Relaxed structures from a DFT study of the reaction Cl* + H* → HCl(g) (recombinative desorption; both atoms leave one Si atom) with both atoms from the first of two neighbouring top atoms that aren't dimerised (SiH-Cl and SiH-H) on otherwise H-covered Ge(001)-2×1, with its top layer of Si

They can include metastable forms and reference structures, such as a clean host or a free molecule. Learned potentials proposed many of the starting structures, and made any amorphous part.

A slab (ClGe96H49Si16), relaxed in r2SCAN+rVV10 with the first 64 atoms held:
162
Lattice="16.001 0 0 0 16.001 0 0 0 25" pbc="T T F"
H 2 0.829 6
H 6 0.829 6
H 10.001 0.829 6
H 14.001 0.829 6
H 2 3.171 6
H 6 3.171 6
H 10.001 3.171 6
H 14.001 3.171 6
H 2 4.829 6
H 6 4.829 6
H 10.001 4.829 6
H 14.001 4.829 6
H 2 7.171 6
H 6 7.171 6
H 10.001 7.171 6
H 14.001 7.171 6
H 2 8.83 6
H 6 8.83 6
H 10.001 8.83 6
H 14.001 8.83 6
H 2 11.172 6
H 6 11.172 6
H 10.001 11.172 6
H 14.001 11.172 6
H 2 12.83 6
H 6 12.83 6
H 10.001 12.83 6
H 14.001 12.83 6
H 2 15.172 6
H 6 15.172 6
H 10.001 15.172 6
H 14.001 15.172 6
Ge 2 2 7
Ge 6 2 7
Ge 10.001 2 7
Ge 14.001 2 7
Ge 2 6 7
Ge 6 6 7
Ge 10.001 6 7
Ge 14.001 6 7
Ge 2 10.001 7
Ge 6 10.001 7
Ge 10.001 10.001 7
Ge 14.001 10.001 7
Ge 2 14.001 7
Ge 6 14.001 7
Ge 10.001 14.001 7
Ge 14.001 14.001 7
Ge 0 2 8.414
Ge 4 2 8.414
Ge 8.001 2 8.414
Ge 12.001 2 8.414
Ge 0 6 8.414
Ge 4 6 8.414
Ge 8.001 6 8.414
Ge 12.001 6 8.414
Ge 0 10.001 8.414
Ge 4 10.001 8.414
Ge 8.001 10.001 8.414
Ge 12.001 10.001 8.414
Ge 0 14.001 8.414
Ge 4 14.001 8.414
Ge 8.001 14.001 8.414
Ge 12.001 14.001 8.414
Ge 4.039 0 9.824
Ge 7.963 0 9.823
Ge 12.039 0 9.822
Ge 15.963 0 9.823
Ge 4.029 3.995 9.812
Ge 7.979 4.005 9.832
Ge 12.023 4.005 9.833
Ge 15.97 3.995 9.811
Ge 4.034 8 9.821
Ge 7.958 8.001 9.824
Ge 12.042 8 9.824
Ge 15.965 8.001 9.82
Ge 4.029 12.006 9.812
Ge 7.979 11.996 9.832
Ge 12.023 11.996 9.833
Ge 15.971 12.006 9.811
Ge 2 0 11.135
Ge 10.001 0 11.136
Ge 1.999 3.997 11.133
Ge 1.998 8 11.135
Ge 9.999 8.001 11.134
Ge 1.999 12.003 11.133
Ge 10 4.042 11.193
Ge 10 11.96 11.193
Ge 6.002 0 11.336
Ge 14.001 0 11.334
Ge 5.991 3.981 11.304
Ge 14.011 3.982 11.305
Ge 5.994 8.001 11.332
Ge 14.007 8 11.332
Ge 5.991 12.02 11.304
Ge 14.011 12.018 11.305
Ge 2 1.999 12.493
Ge 10.001 2.003 12.5
Ge 1.998 5.997 12.489
Ge 1.999 10.003 12.489
Ge 2 14.001 12.493
Ge 10.001 13.998 12.5
Ge 10.005 6.069 12.574
Ge 10.005 9.932 12.574
Ge 6 2.001 12.798
Ge 14.002 2.001 12.796
Ge 5.981 5.966 12.758
Ge 14.018 5.966 12.758
Ge 5.981 10.035 12.758
Ge 14.018 10.034 12.758
Ge 6 14 12.798
Ge 14.002 14 12.796
Ge 0.135 2 14.077
Ge 3.864 2.001 14.077
Ge 8.137 2.001 14.083
Ge 11.866 2 14.082
Ge 0.131 5.995 14.065
Ge 3.865 5.996 14.065
Ge 8.08 5.977 14.087
Ge 11.93 5.991 14.085
Ge 0.131 10.005 14.065
Ge 3.865 10.005 14.066
Ge 8.08 10.025 14.087
Ge 11.93 10.01 14.086
Ge 0.135 14 14.076
Ge 3.864 14 14.078
Ge 8.137 14.001 14.083
Ge 11.866 14.001 14.082
Si 0.795 0 15.27
Si 3.205 0 15.271
Si 8.797 0 15.28
Si 11.207 0 15.278
Si 0.794 4.002 15.268
Si 3.203 4.002 15.269
Si 8.798 3.997 15.289
Si 11.215 4.003 15.279
Si 0.79 8 15.252
Si 3.202 8 15.252
Si 7.705 8.001 15.343
Si 0.794 11.998 15.268
Si 3.203 11.998 15.269
Si 8.798 12.004 15.289
Si 11.215 11.998 15.279
Si 12.142 8 15.394
H 6.231 8.001 15.583
H 13.542 8 15.913
H 11.229 8 16.563
H 0.297 -0.001 16.678
H 3.703 0.001 16.679
H 8.298 0 16.687
H 11.706 0 16.686
H 0.293 4.004 16.675
H 3.704 4.006 16.675
H 8.307 3.993 16.698
H 11.704 3.996 16.69
H 0.298 8 16.661
H 3.692 8 16.662
H 0.293 11.995 16.675
H 3.704 11.995 16.676
H 8.307 12.008 16.698
H 11.704 12.006 16.69
Cl 8.529 8.001 17.245

A slab (Ge96H48Si16), relaxed in r2SCAN+rVV10 with the first 64 atoms held:
160
Lattice="16.001 0 0 0 16.001 0 0 0 25" pbc="T T F"
H 2 0.829 6
H 6 0.829 6
H 10.001 0.829 6
H 14.001 0.829 6
H 2 3.171 6
H 6 3.171 6
H 10.001 3.171 6
H 14.001 3.171 6
H 2 4.829 6
H 6 4.829 6
H 10.001 4.829 6
H 14.001 4.829 6
H 2 7.171 6
H 6 7.171 6
H 10.001 7.171 6
H 14.001 7.171 6
H 2 8.83 6
H 6 8.83 6
H 10.001 8.83 6
H 14.001 8.83 6
H 2 11.172 6
H 6 11.172 6
H 10.001 11.172 6
H 14.001 11.172 6
H 2 12.83 6
H 6 12.83 6
H 10.001 12.83 6
H 14.001 12.83 6
H 2 15.172 6
H 6 15.172 6
H 10.001 15.172 6
H 14.001 15.172 6
Ge 2 2 7
Ge 6 2 7
Ge 10.001 2 7
Ge 14.001 2 7
Ge 2 6 7
Ge 6 6 7
Ge 10.001 6 7
Ge 14.001 6 7
Ge 2 10.001 7
Ge 6 10.001 7
Ge 10.001 10.001 7
Ge 14.001 10.001 7
Ge 2 14.001 7
Ge 6 14.001 7
Ge 10.001 14.001 7
Ge 14.001 14.001 7
Ge 0 2 8.414
Ge 4 2 8.414
Ge 8.001 2 8.414
Ge 12.001 2 8.414
Ge 0 6 8.414
Ge 4 6 8.414
Ge 8.001 6 8.414
Ge 12.001 6 8.414
Ge 0 10.001 8.414
Ge 4 10.001 8.414
Ge 8.001 10.001 8.414
Ge 12.001 10.001 8.414
Ge 0 14.001 8.414
Ge 4 14.001 8.414
Ge 8.001 14.001 8.414
Ge 12.001 14.001 8.414
Ge 4.037 0 9.822
Ge 7.961 0 9.821
Ge 12.036 0 9.823
Ge 15.963 0 9.824
Ge 4.039 4 9.82
Ge 7.968 4.002 9.827
Ge 12.028 4.003 9.828
Ge 15.969 3.999 9.818
Ge 4.039 8 9.82
Ge 7.959 8.001 9.822
Ge 12.039 8 9.818
Ge 15.971 8.001 9.82
Ge 4.039 12.001 9.821
Ge 7.968 11.999 9.827
Ge 12.028 11.998 9.827
Ge 15.969 12.002 9.818
Ge 2 0 11.136
Ge 9.998 0 11.135
Ge 2.003 3.999 11.135
Ge 2.004 8 11.136
Ge 10.003 8.001 11.13
Ge 2.002 12.002 11.135
Ge 9.997 4.018 11.161
Ge 9.997 11.984 11.161
Ge 5.999 0 11.332
Ge 13.998 0 11.334
Ge 6 3.998 11.33
Ge 14.004 3.987 11.319
Ge 5.997 8.001 11.334
Ge 14.003 8.001 11.322
Ge 6 12.003 11.33
Ge 14.004 12.014 11.319
Ge 2 2 12.495
Ge 9.993 2.001 12.496
Ge 2.005 5.999 12.492
Ge 9.978 6.034 12.524
Ge 2.005 10.002 12.491
Ge 9.977 9.968 12.523
Ge 2 14.001 12.495
Ge 9.993 14.001 12.496
Ge 6.001 2 12.796
Ge 13.998 1.999 12.802
Ge 6.01 5.996 12.793
Ge 14.024 5.99 12.77
Ge 6.009 10.005 12.793
Ge 14.024 10.011 12.771
Ge 6.001 14.001 12.796
Ge 13.998 14.002 12.802
Ge 0.135 2 14.078
Ge 3.867 2 14.077
Ge 8.132 2.007 14.083
Ge 11.858 1.997 14.08
Ge 0.141 5.997 14.075
Ge 3.872 5.998 14.071
Ge 11.89 5.956 14.05
Ge 8.118 6.08 14.12
Ge 8.118 9.921 14.12
Ge 0.141 10.003 14.075
Ge 3.872 10.003 14.071
Ge 11.889 10.045 14.051
Ge 0.135 14.001 14.079
Ge 3.866 14.001 14.077
Ge 8.132 13.995 14.082
Ge 11.858 14.004 14.08
Si 0.796 0 15.274
Si 3.205 0 15.272
Si 8.787 0 15.275
Si 11.196 0 15.278
Si 0.798 3.999 15.272
Si 3.208 4.002 15.27
Si 8.77 4.028 15.26
Si 11.183 3.992 15.277
Si 0.799 8 15.265
Si 3.21 8.001 15.264
Si 11.57 8 15.266
Si 0.799 12.002 15.272
Si 3.208 11.999 15.27
Si 8.769 11.974 15.259
Si 11.182 12.01 15.278
Si 8.263 8 15.658
H 10.009 7.997 15.69
H 12.134 8 16.648
H 0.297 -0.001 16.681
H 3.704 0.001 16.68
H 8.291 -0.001 16.684
H 11.699 0.001 16.684
H 0.297 4.004 16.679
H 3.706 4.003 16.678
H 8.296 4.002 16.676
H 11.692 4.01 16.681
H 0.299 8 16.673
H 3.705 8.002 16.673
H 0.298 11.996 16.68
H 3.706 11.998 16.678
H 8.295 11.999 16.676
H 11.691 11.993 16.682
